Relaxed structures from a DFT study of interstitial N at the (112)[1-10] symmetric tilt grain boundary in C11b WSi2

They can include metastable forms and reference structures, such as a clean host or a free molecule. Learned potentials proposed many of the starting structures, and made any amorphous part.

A slab (NSi112W56), relaxed in r2SCAN with the first 20 atoms held:
169
Lattice="9.0838 0 0 4.5419 9.0292 0 0 0 40.47" pbc="T T F"
Si 5.676 2.762 17.906
Si 10.218 2.762 17.906
Si 5.676 7.276 17.906
Si 10.218 7.276 17.906
Si 3.405 4.038 18.129
Si 7.947 4.038 18.129
Si 7.947 8.552 18.129
Si 12.489 8.552 18.129
W 1.134 0.542 19.252
W 5.676 0.542 19.252
W 5.676 5.057 19.252
W 10.218 5.057 19.252
Si 3.405 4.036 20.371
Si 7.947 4.036 20.371
Si 7.947 8.551 20.371
Si 12.489 8.551 20.371
Si 5.676 2.761 20.596
Si 10.218 2.761 20.596
Si 5.676 7.275 20.596
Si 10.218 7.275 20.596
N 8.697 3.314 6.266
Si 7.611 1.81 6.509
Si 7.959 6.715 6.509
Si 3.318 2.109 6.583
Si 3.41 6.62 6.569
W 5.551 2.811 7.429
W 10.155 2.843 7.389
W 5.68 7.342 7.362
W 10.23 7.333 7.385
Si 12.529 8.691 7.665
Si 7.793 3.977 7.823
Si 3.341 3.995 7.981
Si 7.96 8.536 7.971
Si 1.161 0.595 8.528
Si 5.687 0.582 8.516
Si 5.633 5.128 8.476
Si 10.227 5.112 8.544
W 7.95 6.231 9.222
W 3.408 1.73 9.292
W 7.964 1.761 9.254
W 3.398 6.238 9.27
Si 5.675 2.854 9.91
Si 10.22 2.85 9.927
Si 5.666 7.365 9.868
Si 10.231 7.371 9.884
Si 3.412 4.007 10.534
Si 7.953 3.998 10.521
Si 7.947 8.495 10.532
Si 12.494 8.518 10.482
W 1.138 0.599 11.213
W 5.674 0.602 11.209
W 5.684 5.122 11.213
W 10.212 5.12 11.214
Si 7.947 1.722 11.834
Si 3.406 6.245 11.843
Si 7.947 6.241 11.829
Si 3.407 1.727 11.854
Si 5.678 2.862 12.532
Si 10.219 2.862 12.534
Si 5.676 7.378 12.523
Si 10.221 7.377 12.527
W 7.947 3.991 13.146
W 12.49 8.505 13.145
W 3.406 3.992 13.156
W 7.952 8.502 13.151
Si 1.136 0.589 13.815
Si 5.679 0.591 13.813
Si 5.677 5.109 13.813
Si 10.218 5.108 13.818
Si 3.407 1.726 14.495
Si 7.948 1.728 14.489
Si 3.406 6.245 14.491
Si 7.948 6.243 14.487
W 5.678 2.852 15.151
W 10.219 2.852 15.152
W 5.677 7.367 15.151
W 10.219 7.367 15.153
Si 3.407 3.989 15.694
Si 7.948 3.988 15.691
Si 7.948 8.502 15.691
Si 12.49 8.503 15.688
Si 1.135 0.585 16.482
Si 5.677 0.585 16.481
Si 5.678 5.101 16.48
Si 10.219 5.101 16.482
W 3.406 1.722 17.041
W 7.948 1.722 17.038
W 3.407 6.237 17.04
W 7.947 6.237 17.038
W 3.405 1.721 21.464
W 7.947 1.721 21.464
W 3.405 6.235 21.464
W 7.947 6.235 21.464
Si 1.134 0.585 22.018
Si 5.676 0.585 22.018
Si 5.676 5.099 22.018
Si 10.217 5.099 22.018
Si 3.405 3.987 22.809
Si 7.946 3.987 22.809
Si 7.946 8.502 22.809
Si 12.488 8.502 22.809
W 5.675 2.852 23.352
W 10.217 2.852 23.352
W 5.675 7.366 23.352
W 10.217 7.366 23.352
Si 3.404 1.73 24.01
Si 7.946 1.73 24.01
Si 3.404 6.245 24.01
Si 7.946 6.245 24.01
Si 1.133 0.592 24.683
Si 5.675 0.592 24.683
Si 5.675 5.107 24.683
Si 10.217 5.107 24.683
W 3.404 3.993 25.355
W 7.946 3.993 25.355
W 7.946 8.507 25.355
W 12.488 8.507 25.355
Si 5.675 2.869 25.975
Si 10.217 2.869 25.975
Si 5.675 7.384 25.975
Si 10.217 7.384 25.975
Si 3.404 1.732 26.66
Si 7.946 1.732 26.66
Si 3.404 6.247 26.66
Si 7.946 6.247 26.66
W 1.133 0.613 27.294
W 5.675 0.613 27.294
W 5.675 5.128 27.294
W 10.217 5.128 27.294
Si 3.404 4.001 27.957
Si 7.946 4.001 27.957
Si 7.946 8.516 27.957
Si 12.488 8.516 27.957
Si 5.675 2.864 28.621
Si 10.217 2.864 28.621
Si 5.675 7.379 28.621
Si 10.217 7.379 28.621
W 3.404 1.742 29.259
W 7.946 1.742 29.259
W 3.404 6.257 29.259
W 7.946 6.257 29.259
Si 1.133 0.618 29.922
Si 5.675 0.618 29.922
Si 5.675 5.133 29.922
Si 10.217 5.133 29.922
Si 3.404 3.991 30.585
Si 7.946 3.991 30.585
Si 7.946 8.506 30.585
Si 12.488 8.506 30.585
W 5.675 2.877 31.201
W 10.217 2.877 31.201
W 5.675 7.392 31.201
W 10.217 7.392 31.201
Si 3.404 1.74 31.984
Si 7.946 1.74 31.984
Si 3.404 6.255 31.984
Si 7.946 6.255 31.984
Si 1.133 0.633 32.476
Si 5.675 0.633 32.476
Si 5.675 5.148 32.476
Si 10.217 5.148 32.476
W 3.404 3.953 33.093
W 7.945 3.953 33.093
W 7.945 8.467 33.093
W 12.487 8.467 33.093
Si 5.674 3.355 33.966
Si 10.216 3.355 33.966
Si 5.674 7.87 33.966
Si 10.216 7.87 33.966
